Relaxed structures from a DFT study of Al on Ni's site paired with one Ni vacancy in NiAl (Pm-3m)

They can include metastable forms and reference structures, such as a clean host or a free molecule. Learned potentials proposed many of the starting structures, and made any amorphous part.

A periodic cell (Al55Ni52), relaxed in r2SCAN:
107
Lattice="8.5913 8.5913 0 8.5913 0 8.5913 8.5913 0 -8.5913" pbc="T T T"
Ni 11.465 2.872 -8.557
Al 12.897 4.304 -7.162
Al 10.088 1.495 -7.081
Al 15.703 7.111 -7.112
Ni 8.597 0.005 -5.784
Ni 11.485 2.892 -5.729
Ni 14.306 5.714 -5.715
Al 7.166 1.423 -4.296
Al 10.026 1.434 -4.287
Al 12.887 1.435 -4.296
Al 10.028 4.294 -4.296
Al 12.89 4.297 -4.299
Al 15.753 4.304 -4.306
Al 12.897 7.161 -4.306
Al 15.757 7.165 -4.29
Al 18.607 7.165 -4.296
Ni 5.712 0.015 -2.87
Ni 5.769 2.862 -2.864
Ni 8.576 2.866 -2.868
Ni 11.458 2.865 -2.866
Ni 14.321 2.892 -2.894
Ni 17.148 2.873 -2.874
Ni 11.485 5.728 -2.894
Ni 14.324 5.731 -2.867
Ni 17.199 5.711 -2.87
Ni 20.046 5.768 -2.864
Ni 11.465 8.556 -2.874
Ni 17.183 8.59 -2.863
Ni 20.05 8.575 -2.868
Al 15.672 1.495 -1.497
Al 10.088 7.079 -1.497
Al 4.294 1.448 -1.449
Al 7.166 1.425 -1.427
Al 10.026 1.434 -1.435
Al 12.879 1.434 -1.435
Al 7.166 4.295 -1.425
Al 10.026 4.286 -1.435
Al 12.887 4.294 -1.437
Al 15.754 4.306 -1.424
Al 18.632 4.293 -1.449
Al 12.899 7.161 -1.424
Al 15.753 7.16 -1.437
Al 18.609 7.164 -1.427
Al 21.478 7.165 -1.425
Ni 2.788 0.022 -0.024
Ni 5.73 0 -0.001
Ni 8.593 0.001 -0.002
Ni 14.375 0.004 -0.006
Ni 17.206 2.786 -0.024
Ni 5.712 2.869 -0.017
Ni 8.591 2.861 0
Ni 11.459 2.867 0.015
Ni 14.31 2.874 0.003
Ni 11.467 5.718 0.003
Ni 14.316 5.723 0
Ni 17.183 5.729 -0.001
Ni 20.052 5.711 -0.017
Ni 8.597 5.783 -0.006
Ni 20.045 8.59 0
Al 4.307 1.422 1.429
Al 7.161 1.436 1.43
Al 10.018 1.425 1.425
Al 12.887 1.423 1.425
Al 7.166 4.289 1.425
Al 10.016 4.295 1.425
Al 12.892 4.3 1.431
Al 15.754 4.294 1.428
Al 18.606 4.306 1.429
Al 12.887 7.162 1.428
Al 15.749 7.157 1.433
Al 18.62 7.16 1.43
Al 21.472 7.165 1.425
Al 15.692 1.496 1.49
Al 10.089 7.1 1.49
Ni 11.455 2.862 2.822
Ni 8.592 -0.001 2.861
Ni 11.461 0.015 2.879
Ni 14.31 0.007 2.873
Ni 5.732 2.866 2.859
Ni 8.608 2.869 2.879
Ni 14.279 2.88 2.903
Ni 17.18 2.874 2.872
Ni 8.6 5.717 2.873
Ni 11.472 5.687 2.903
Ni 14.31 5.717 2.872
Ni 17.183 5.723 2.867
Ni 20.05 5.731 2.859
Ni 11.467 8.587 2.872
Ni 14.316 8.59 2.867
Al 7.162 1.422 4.284
Al 10.04 1.448 4.297
Al 12.849 1.464 4.333
Al 10.057 4.257 4.333
Al 12.845 4.252 4.338
Al 15.752 4.3 4.29
Al 12.892 7.159 4.29
Al 15.754 7.162 4.296
Al 18.606 7.161 4.284
Ni 14.28 5.687 5.71
Ni 17.18 5.718 5.716
Ni 14.31 8.587 5.716
Ni 8.615 0.023 5.803
Al 10.165 1.572 7.018
Al 12.849 4.257 7.126
Al 15.692 7.1 7.093
Al 8.631 0.039 8.551
Ni 14.31 5.717 8.583

A periodic cell (Al55Ni52), relaxed in r2SCAN:
107
Lattice="8.5913 8.5913 0 8.5913 0 8.5913 8.5913 0 -8.5913" pbc="T T T"
Al 12.882 4.294 -7.164
Al 10.084 1.5 -7.09
Al 15.688 7.106 -7.099
Ni 8.591 0 -5.785
Ni 5.699 0 -5.701
Ni 8.592 2.871 -5.719
Ni 11.478 2.89 -5.707
Ni 11.457 5.742 -5.715
Ni 14.293 5.716 -5.703
Al 7.166 1.435 -4.296
Al 10.024 1.428 -4.287
Al 12.884 1.43 -4.294
Al 10.017 4.296 -4.302
Al 12.892 4.297 -4.302
Al 15.754 4.294 -4.293
Al 12.85 7.195 -4.26
Al 15.758 7.156 -4.296
Al 18.616 7.164 -4.287
Ni 5.768 0 -2.869
Ni 8.575 0 -2.864
Ni 11.454 0 -2.865
Ni 8.592 2.873 -2.866
Ni 11.455 2.886 -2.865
Ni 14.297 2.89 -2.888
Ni 11.473 5.679 -2.883
Ni 14.305 5.742 -2.868
Ni 17.183 5.719 -2.866
Al 4.286 1.401 -1.458
Al 15.68 1.5 -1.495
Al 10.135 7.158 -1.545
Al 12.877 7.191 -1.458
Al 7.166 1.438 -1.428
Al 10.025 1.431 -1.436
Al 12.877 1.428 -1.435
Al 7.165 4.295 -1.435
Al 10.015 4.298 -1.426
Al 12.892 4.296 -1.428
Al 15.757 4.297 -1.435
Al 18.607 4.294 -1.426
Al 15.757 7.154 -1.428
Al 18.616 7.16 -1.436
Al 21.468 7.164 -1.435
Al 0.02 0 -0.022
Ni 2.81 0 0.035
Ni 5.717 0 -0.017
Ni 8.591 0 -0.002
Ni 11.454 0 0.015
Ni 14.374 0 -0.001
Ni 2.871 2.848 -0.023
Ni 17.196 2.776 -0.015
Ni 5.725 2.865 -0.005
Ni 8.594 2.865 -0.005
Ni 11.456 2.873 -0.002
Ni 14.309 2.871 -0.002
Ni 11.462 5.744 -0.023
Ni 14.316 5.726 -0.005
Ni 17.186 5.726 -0.005
Ni 20.047 5.719 -0.002
Ni 8.605 5.815 -0.015
Al 4.308 1.435 1.429
Al 7.162 1.427 1.428
Al 10.017 1.438 1.424
Al 12.885 1.435 1.423
Al 7.166 4.296 1.424
Al 10.025 4.295 1.424
Al 12.882 4.297 1.427
Al 15.757 4.295 1.424
Al 18.616 4.297 1.424
Al 12.899 7.157 1.429
Al 15.753 7.164 1.428
Al 18.609 7.154 1.424
Al 21.477 7.156 1.423
Al 15.689 1.486 1.493
Al 10.084 7.092 1.501
Ni 11.458 0 2.821
Ni 2.875 0 2.852
Ni 5.726 0 2.863
Ni 8.607 0 2.872
Ni 11.457 2.85 2.876
Ni 5.728 2.866 2.862
Ni 8.595 2.865 2.864
Ni 14.293 2.875 2.888
Ni 8.592 5.721 2.872
Ni 11.478 5.702 2.884
Ni 14.319 5.725 2.862
Ni 17.186 5.726 2.865
Al 7.161 1.435 4.282
Al 10.047 1.401 4.304
Al 12.85 1.396 4.331
Al 10.017 4.295 4.289
Al 12.892 4.294 4.289
Al 15.754 4.297 4.299
Al 12.884 7.162 4.297
Al 15.752 7.157 4.282
Al 18.639 7.191 4.304
Ni 5.738 0 5.714
Ni 8.613 2.848 5.719
Ni 14.305 2.85 5.724
Ni 11.473 2.913 5.708
Ni 11.455 5.705 5.726
Ni 14.297 5.702 5.703
Ni 17.204 5.744 5.719
Ni 8.555 0 5.78
Al 10.135 1.434 7.046
Al 15.68 7.092 7.097
Al 12.892 4.295 7.164
Ni 14.309 5.721 8.589

A periodic cell (Al55Ni52), relaxed in r2SCAN:
107
Lattice="8.5913 8.5913 0 8.5913 0 8.5913 8.5913 0 -8.5913" pbc="T T T"
Al 12.891 4.297 -7.157
Al 10.117 1.453 -7.14
Al 15.672 7.077 -7.078
Ni 8.604 0 -5.817
Ni 5.716 0 -5.715
Ni 11.468 0 -5.691
Ni 8.606 2.863 -5.73
Ni 11.474 2.864 -5.729
Ni 14.315 2.864 -5.729
Ni 11.454 5.726 -5.728
Ni 14.289 5.699 -5.701
Al 7.165 1.426 -4.292
Al 10.016 1.43 -4.294
Al 12.891 1.436 -4.296
Al 10.03 4.296 -4.297
Al 12.874 4.296 -4.297
Al 15.757 4.296 -4.297
Al 12.891 7.155 -4.299
Al 15.757 7.166 -4.292
Al 18.607 7.161 -4.294
Ni 5.716 0 -2.855
Ni 8.592 0 -2.864
Ni 11.457 0 -2.885
Ni 8.598 2.867 -2.869
Ni 11.454 2.865 -2.867
Ni 14.289 2.892 -2.894
Ni 8.606 5.728 -2.865
Ni 11.474 5.727 -2.865
Ni 14.315 5.728 -2.865
Ni 17.189 5.724 -2.868
Al 15.672 1.514 -1.516
Al 10.117 7.138 -1.454
Al 4.286 1.403 -1.404
Al 7.166 1.439 -1.44
Al 10.025 1.43 -1.432
Al 12.878 1.423 -1.425
Al 7.165 4.29 -1.427
Al 10.016 4.292 -1.432
Al 12.891 4.294 -1.438
Al 15.757 4.301 -1.427
Al 18.607 4.299 -1.432
Al 12.878 7.188 -1.404
Al 15.757 7.153 -1.44
Al 18.616 7.161 -1.432
Al 21.47 7.168 -1.425
Ni 5.779 0 -0.002
Ni 8.575 0 -0.002
Ni 11.435 0 -0.002
Ni 14.428 0 -0.002
Al 17.102 0 -0.002
Ni 17.195 2.776 -0.002
Ni 5.716 2.854 -0.002
Ni 8.592 2.862 -0.002
Ni 11.457 2.884 -0.002
Ni 14.308 2.877 -0.002
Ni 20.06 2.902 -0.002
Ni 5.716 5.714 -0.002
Ni 11.468 5.689 -0.001
Ni 14.307 5.737 -0.002
Ni 17.183 5.729 -0.002
Ni 20.048 5.708 -0.002
Ni 8.604 5.815 -0.002
Al 4.286 1.403 1.401
Al 7.166 1.439 1.437
Al 10.025 1.43 1.429
Al 12.878 1.423 1.421
Al 7.165 4.29 1.424
Al 10.016 4.292 1.428
Al 12.891 4.294 1.434
Al 15.757 4.301 1.424
Al 18.607 4.299 1.429
Al 12.878 7.188 1.401
Al 15.757 7.153 1.437
Al 18.616 7.161 1.429
Al 21.47 7.168 1.421
Al 15.672 1.514 1.513
Al 10.117 7.138 1.451
Ni 5.716 0 2.852
Ni 8.592 0 2.861
Ni 11.457 0 2.882
Ni 8.598 2.867 2.865
Ni 11.454 2.865 2.864
Ni 14.289 2.892 2.89
Ni 8.606 5.728 2.861
Ni 11.474 5.727 2.862
Ni 14.315 5.728 2.862
Ni 17.189 5.724 2.865
Al 7.165 1.425 4.289
Al 10.016 1.43 4.291
Al 12.891 1.436 4.293
Al 10.03 4.296 4.294
Al 12.874 4.296 4.294
Al 15.757 4.296 4.294
Al 12.891 7.155 4.295
Al 15.757 7.166 4.289
Al 18.607 7.161 4.291
Ni 5.716 0 5.712
Ni 11.468 0 5.688
Ni 8.606 2.863 5.727
Ni 11.474 2.864 5.726
Ni 14.315 2.863 5.726
Ni 11.454 5.726 5.724
Ni 14.289 5.7 5.698
Ni 8.604 0 5.814
Al 10.117 1.453 7.137
Al 15.672 7.077 7.075
Al 12.891 4.297 7.154

A periodic cell (Al55Ni52), relaxed in r2SCAN:
107
Lattice="8.5913 8.5913 0 8.5913 0 8.5913 8.5913 0 -8.5913" pbc="T T T"
Ni 14.317 5.728 -8.584
Al 12.901 4.311 -7.155
Al 15.734 7.144 -7.155
Al 10.024 1.43 -6.97
Ni 8.578 2.876 -5.7
Ni 11.471 2.884 -5.731
Ni 11.465 5.738 -5.727
Ni 14.315 5.73 -5.732
Ni 14.307 8.58 -5.727
Ni 17.161 8.574 -5.731
Al 7.158 1.437 -4.293
Al 10.025 1.428 -4.255
Al 12.886 1.431 -4.285
Al 10.017 4.296 -4.293
Al 12.895 4.3 -4.315
Al 15.757 4.288 -4.311
Al 15.745 7.15 -4.315
Al 12.845 7.2 -4.269
Al 18.614 7.159 -4.285
Ni 5.699 2.833 -2.858
Ni 8.581 2.873 -2.859
Ni 11.465 2.895 -2.868
Ni 14.301 2.898 -2.897
Ni 11.48 5.681 -2.895
Ni 14.31 5.735 -2.891
Ni 17.147 5.744 -2.897
Ni 8.621 5.755 -2.858
Ni 14.364 8.565 -2.895
Ni 17.15 8.58 -2.868
Ni 20.055 8.581 -2.865
Al 4.211 1.25 -1.6
Al 10.204 7.243 -1.6
Al 15.702 1.521 -1.514
Al 18.524 4.344 -1.514
Al 7.151 1.433 -1.431
Al 10.024 1.429 -1.438
Al 12.878 1.434 -1.438
Al 7.165 4.289 -1.429
Al 10.021 4.302 -1.431
Al 12.895 4.295 -1.425
Al 15.747 4.298 -1.439
Al 12.909 7.136 -1.443
Al 15.75 7.151 -1.425
Al 18.611 7.167 -1.438
Al 21.468 7.168 -1.43
Ni 5.702 0.007 -0.029
Ni 8.582 0 -0.006
Ni 11.451 0.003 0.014
Ni 14.373 0.021 -0.023
Ni 5.63 2.822 -0.044
Ni 17.254 2.791 0.007
Ni 8.597 2.857 -0.009
Ni 11.454 2.872 -0.006
Ni 14.316 2.864 -0.003
Ni 14.332 5.713 0.013
Ni 17.181 5.729 -0.003
Ni 20.025 5.672 -0.023
Ni 8.632 5.824 -0.044
Ni 11.447 5.752 -0.029
Ni 2.849 0.013 0.101
Al 7.159 1.429 1.42
Al 10.017 1.437 1.428
Al 12.886 1.438 1.419
Al 7.169 4.285 1.401
Al 10.025 4.295 1.42
Al 12.874 4.291 1.427
Al 15.762 4.282 1.419
Al 12.901 7.144 1.432
Al 15.754 7.171 1.427
Al 18.607 7.159 1.419
Al 21.474 7.162 1.408
Al 4.353 1.384 1.495
Al 15.709 1.469 1.475
Al 18.576 4.336 1.475
Al 10.069 7.101 1.495
Ni 11.452 0.002 2.821
Ni 8.616 0.013 2.883
Ni 11.44 2.838 2.882
Ni 5.727 2.871 2.853
Ni 8.601 2.852 2.865
Ni 14.312 2.879 2.877
Ni 8.583 5.727 2.853
Ni 11.476 5.706 2.889
Ni 14.324 5.721 2.864
Ni 17.166 5.733 2.877
Ni 11.475 8.571 2.875
Ni 14.339 8.569 2.889
Al 7.161 1.44 4.276
Al 12.868 1.41 4.283
Al 10.013 4.293 4.276
Al 12.892 4.288 4.283
Al 15.752 4.294 4.313
Al 12.888 7.157 4.303
Al 15.757 7.153 4.283
Al 18.635 7.177 4.283
Al 10.077 1.376 4.427
Ni 5.74 0 5.722
Ni 8.593 2.861 5.701
Ni 11.501 2.961 5.742
Ni 11.453 5.713 5.722
Ni 14.321 5.724 5.685
Ni 17.084 8.544 5.742
Ni 10.132 1.321 6.992
Al 12.946 4.358 7.116
Al 15.687 7.099 7.117
Al 8.726 0.1 8.452
Al 11.354 2.728 8.452

A periodic cell (Al55Ni52), relaxed in r2SCAN:
107
Lattice="8.5913 8.5913 0 8.5913 0 8.5913 8.5913 0 -8.5913" pbc="T T T"
Ni 14.329 5.745 -8.584
Al 15.752 7.175 -7.162
Al 9.939 1.427 -7.077
Al 12.95 4.37 -7.093
Ni 11.473 2.851 -5.777
Ni 14.344 2.893 -5.703
Ni 17.162 5.731 -5.708
Ni 14.349 5.775 -5.689
Ni 17.142 8.586 -5.688
Al 7.123 1.408 -4.26
Al 10.031 1.438 -4.287
Al 12.89 1.429 -4.279
Al 10.028 4.276 -4.285
Al 12.878 4.293 -4.296
Al 15.759 4.302 -4.305
Al 12.894 7.174 -4.304
Al 18.616 7.175 -4.298
Al 15.698 7.223 -4.244
Ni 8.613 0.018 -2.852
Ni 11.455 2.873 -2.861
Ni 14.328 2.887 -2.874
Ni 17.157 2.893 -2.89
Ni 11.48 5.739 -2.867
Ni 14.34 5.681 -2.886
Ni 20.038 5.745 -2.876
Ni 17.143 5.775 -2.895
Ni 20.028 8.589 -2.865
Ni 8.555 2.828 -2.844
Al 13.052 7.228 -1.598
Ni 4.338 1.345 -1.476
Al 6.992 1.378 -1.457
Al 18.547 4.371 -1.496
Al 9.938 7.071 -1.495
Al 10.022 1.439 -1.424
Al 12.889 1.431 -1.436
Al 15.732 1.429 -1.437
Al 7.168 4.295 -1.419
Al 10.027 4.291 -1.428
Al 12.88 4.301 -1.426
Al 15.749 4.293 -1.424
Al 15.758 7.174 -1.44
Al 18.618 7.166 -1.419
Al 21.48 7.176 -1.435
Al 2.95 0.002 -0.087
Al 2.982 2.806 -0.12
Ni 0.058 0.009 -0.015
Ni 8.564 0.018 -0.025
Ni 11.45 0.005 0.004
Ni 5.662 2.904 0.002
Ni 8.574 2.851 -0.016
Ni 11.458 2.863 -0.004
Ni 14.314 2.873 -0.002
Ni 17.23 2.851 -0.02
Ni 8.578 5.727 0.01
Ni 14.321 5.739 -0.026
Ni 17.181 5.719 0.01
Ni 20.062 5.664 -0.017
Ni 11.49 5.84 -0.035
Ni 22.91 8.589 0.017
Ni 14.301 8.522 0.089
Al 7.176 1.442 1.426
Al 10.024 1.432 1.43
Al 12.878 1.439 1.432
Al 15.741 1.438 1.422
Al 7.161 4.296 1.425
Al 10.035 4.296 1.419
Al 12.882 4.291 1.427
Al 15.738 4.276 1.426
Al 15.772 7.142 1.434
Al 18.622 7.17 1.423
Al 21.465 7.166 1.427
Al 4.432 1.431 1.535
Al 18.587 4.319 1.458
Al 9.979 7.121 1.475
Al 12.949 7.071 1.516
Ni 2.878 0.01 2.804
Ni 14.306 0.018 2.841
Ni 11.479 0.018 2.89
Ni 14.298 2.828 2.899
Ni 8.59 2.871 2.864
Ni 11.47 2.851 2.879
Ni 17.165 2.865 2.88
Ni 11.443 5.727 2.876
Ni 14.349 5.686 2.893
Ni 17.174 5.717 2.871
Ni 20.035 5.718 2.863
Ni 14.353 8.565 2.873
Ni 17.184 8.589 2.861
Al 7.161 1.433 4.293
Al 10.028 1.442 4.278
Al 10.028 4.296 4.293
Al 12.872 4.295 4.286
Al 15.755 4.269 4.291
Al 18.611 7.142 4.273
Al 12.886 7.165 4.301
Al 15.759 7.155 4.286
Al 12.911 1.378 4.462
Ni 14.338 2.93 5.706
Ni 14.355 5.739 5.69
Ni 17.153 5.686 5.696
Ni 19.957 8.521 5.743
Ni 14.331 8.585 5.713
Ni 17.172 8.565 5.692
Ni 11.451 2.904 5.792
Al 9.919 1.43 7.022
Al 12.973 4.385 7.071
Al 15.744 7.165 7.159

A periodic cell (Al55Ni52), relaxed in r2SCAN:
107
Lattice="8.5913 8.5913 0 8.5913 0 8.5913 8.5913 0 -8.5913" pbc="T T T"
Ni 14.315 5.723 -8.575
Al 9.856 1.264 -7.223
Al 12.891 4.299 -7.176
Al 15.783 7.191 -7.19
Ni 11.417 2.825 -5.817
Ni 14.285 2.896 -5.768
Ni 11.488 5.692 -5.768
Ni 11.434 0.003 -5.742
Ni 8.595 2.842 -5.742
Ni 14.312 5.72 -5.745
Ni 14.322 8.574 -5.75
Ni 17.157 8.565 -5.675
Al 7.15 1.438 -4.297
Al 10.025 1.433 -4.301
Al 12.877 1.429 -4.291
Al 10.021 4.285 -4.291
Al 12.869 4.277 -4.299
Al 15.746 4.291 -4.302
Al 15.73 7.138 -4.312
Al 18.621 7.149 -4.298
Al 12.883 7.154 -4.302
Ni 11.448 0 -2.876
Ni 5.731 2.863 -2.86
Ni 8.592 2.856 -2.876
Ni 11.456 2.863 -2.856
Ni 14.307 5.715 -2.873
Ni 17.152 5.75 -2.901
Ni 20.046 5.73 -2.86
Ni 14.341 8.56 -2.901
Ni 17.171 8.579 -2.897
Ni 14.325 2.855 -2.847
Ni 11.447 5.733 -2.847
Al 4.342 1.334 -1.524
Al 18.517 4.342 -1.524
Al 7.17 1.424 -1.438
Al 10.02 1.428 -1.435
Al 12.889 1.433 -1.44
Al 7.17 4.288 -1.442
Al 10.025 4.297 -1.44
Al 12.887 4.295 -1.428
Al 15.74 4.298 -1.442
Al 12.89 7.148 -1.442
Al 15.748 7.156 -1.437
Al 18.608 7.169 -1.438
Al 21.471 7.169 -1.441
Al 15.815 1.464 -1.302
Al 10.056 7.223 -1.302
Ni 11.475 0.004 0.001
Ni 14.286 0.003 0.003
Ni 5.684 2.838 -0.028
Ni 8.597 2.883 0.001
Ni 11.46 2.868 -0.003
Ni 14.323 2.864 0.011
Ni 8.595 5.693 0.003
Ni 11.456 5.731 0.011
Ni 14.326 5.734 0.003
Ni 17.174 5.718 0.001
Ni 20.021 5.683 -0.028
Ni 14.31 8.582 0
Ni 17.177 8.585 -0.023
Ni 2.95 0.036 0.051
Ni 17.22 2.949 0.051
Al 7.176 1.423 1.42
Al 10.018 1.426 1.422
Al 12.885 1.439 1.432
Al 15.736 1.422 1.44
Al 7.154 4.282 1.418
Al 10.031 4.293 1.432
Al 12.894 4.302 1.418
Al 15.743 4.301 1.442
Al 10.014 7.144 1.44
Al 12.893 7.151 1.442
Al 15.767 7.175 1.432
Al 18.606 7.176 1.42
Al 21.465 7.153 1.418
Al 4.359 1.384 1.489
Al 18.567 4.358 1.489
Ni 11.488 2.895 2.828
Ni 8.574 5.729 2.842
Ni 11.464 0.003 2.855
Ni 8.595 2.872 2.855
Ni 14.314 2.88 2.875
Ni 11.472 5.722 2.875
Ni 14.306 5.714 2.858
Ni 17.159 5.745 2.884
Ni 14.337 8.567 2.884
Ni 8.611 0.019 2.983
Al 7.076 1.514 4.215
Al 10.13 1.538 4.247
Al 18.698 7.075 4.215
Al 12.895 1.429 4.287
Al 10.021 4.303 4.287
Al 12.879 4.287 4.315
Al 15.768 4.294 4.309
Al 15.701 7.109 4.258
Al 12.886 7.176 4.309
Al 8.648 0.056 5.681
Ni 8.57 2.803 5.683
Ni 14.337 5.745 5.725
Ni 19.986 8.569 5.683
Ni 5.833 0.024 5.763
Ni 11.458 2.867 5.824
Ni 17.208 5.832 5.763
Al 12.933 4.341 7.124
Ni 9.882 1.29 7.23
Al 15.729 7.137 7.244
Al 11.317 2.725 8.484

A periodic cell (Al55Ni52), relaxed in r2SCAN:
107
Lattice="8.5913 8.5913 0 8.5913 0 8.5913 8.5913 0 -8.5913" pbc="T T T"
Al 8.72 0.25 -8.343
Al 12.884 4.292 -7.167
Al 15.702 7.116 -7.124
Ni 8.584 0.02 -5.808
Ni 8.609 2.846 -5.747
Ni 11.439 2.846 -5.747
Ni 14.364 2.915 -5.677
Ni 11.448 5.709 -5.74
Ni 14.296 5.712 -5.71
Ni 17.152 5.7 -5.701
Ni 14.293 8.571 -5.716
Al 7.165 1.425 -4.301
Al 10.024 1.412 -4.346
Al 12.884 1.426 -4.301
Al 10.024 4.284 -4.309
Al 12.858 4.289 -4.304
Al 15.745 4.319 -4.274
Al 12.873 7.153 -4.297
Al 15.755 7.171 -4.299
Al 18.616 7.173 -4.304
Ni 8.601 2.853 -2.884
Ni 11.448 2.853 -2.884
Ni 14.296 2.883 -2.881
Ni 17.152 2.891 -2.893
Ni 8.596 5.731 -2.862
Ni 11.453 5.731 -2.862
Ni 14.309 5.734 -2.859
Ni 17.185 5.734 -2.859
Ni 20.046 5.733 -2.859
Ni 14.313 8.581 -2.867
Ni 17.184 8.586 -2.879
Ni 20.047 8.586 -2.88
Al 4.347 1.47 -1.478
Al 15.702 1.469 -1.477
Al 10.024 7.14 -1.453
Al 7.175 1.426 -1.438
Al 10.024 1.427 -1.444
Al 12.874 1.426 -1.438
Al 7.176 4.296 -1.44
Al 10.024 4.28 -1.442
Al 12.873 4.296 -1.44
Al 15.755 4.294 -1.422
Al 18.616 4.289 -1.42
Al 12.885 7.168 -1.425
Al 15.755 7.166 -1.427
Al 18.616 7.163 -1.43
Al 21.476 7.166 -1.427
Ni 5.713 0.012 0.01
Ni 8.601 0.008 0.006
Ni 11.448 0.008 0.006
Ni 14.334 0.011 0.009
Ni 2.874 2.785 0.018
Ni 17.175 2.785 0.018
Ni 5.756 2.877 -0.022
Ni 8.599 2.868 -0.001
Ni 11.45 2.868 -0.001
Ni 14.293 2.877 -0.022
Ni 8.601 5.725 -0.001
Ni 11.448 5.724 -0.002
Ni 14.313 5.726 -0.012
Ni 17.184 5.714 -0.007
Ni 20.047 5.713 -0.007
Al 2.738 0.25 0.249
Al 7.181 1.437 1.435
Al 10.024 1.434 1.432
Al 12.868 1.437 1.435
Al 18.616 4.247 1.411
Al 7.161 4.293 1.427
Al 10.024 4.276 1.438
Al 12.887 4.293 1.427
Al 15.756 4.292 1.424
Al 18.616 7.149 1.425
Al 15.766 7.155 1.424
Al 21.465 7.155 1.424
Al 4.438 1.534 1.532
Al 15.611 1.533 1.531
Al 10.025 7.016 1.539
Al 12.938 7.115 1.468
Ni 2.874 0.02 2.783
Ni 8.598 0.001 2.866
Ni 11.45 0.001 2.866
Ni 8.593 2.877 2.875
Ni 11.456 2.877 2.875
Ni 14.277 2.915 2.913
Ni 11.488 5.699 2.89
Ni 14.344 5.712 2.881
Ni 17.192 5.709 2.851
Ni 14.347 8.571 2.875
Al 7.161 1.429 4.292
Al 10.024 1.44 4.274
Al 12.887 1.429 4.292
Al 10.024 4.305 4.303
Al 12.896 4.319 4.317
Al 15.782 4.289 4.287
Al 12.885 7.171 4.292
Al 15.767 7.153 4.295
Al 18.616 7.151 4.279
Ni 8.601 0.001 5.723
Ni 11.448 0 5.723
Ni 11.488 2.892 5.697
Ni 14.344 2.883 5.71
Ni 14.331 5.735 5.733
Ni 14.327 8.581 5.725
Al 10.025 1.541 7.014
Al 12.885 4.293 7.169
Al 15.755 7.168 7.166
Ni 14.327 5.726 8.579
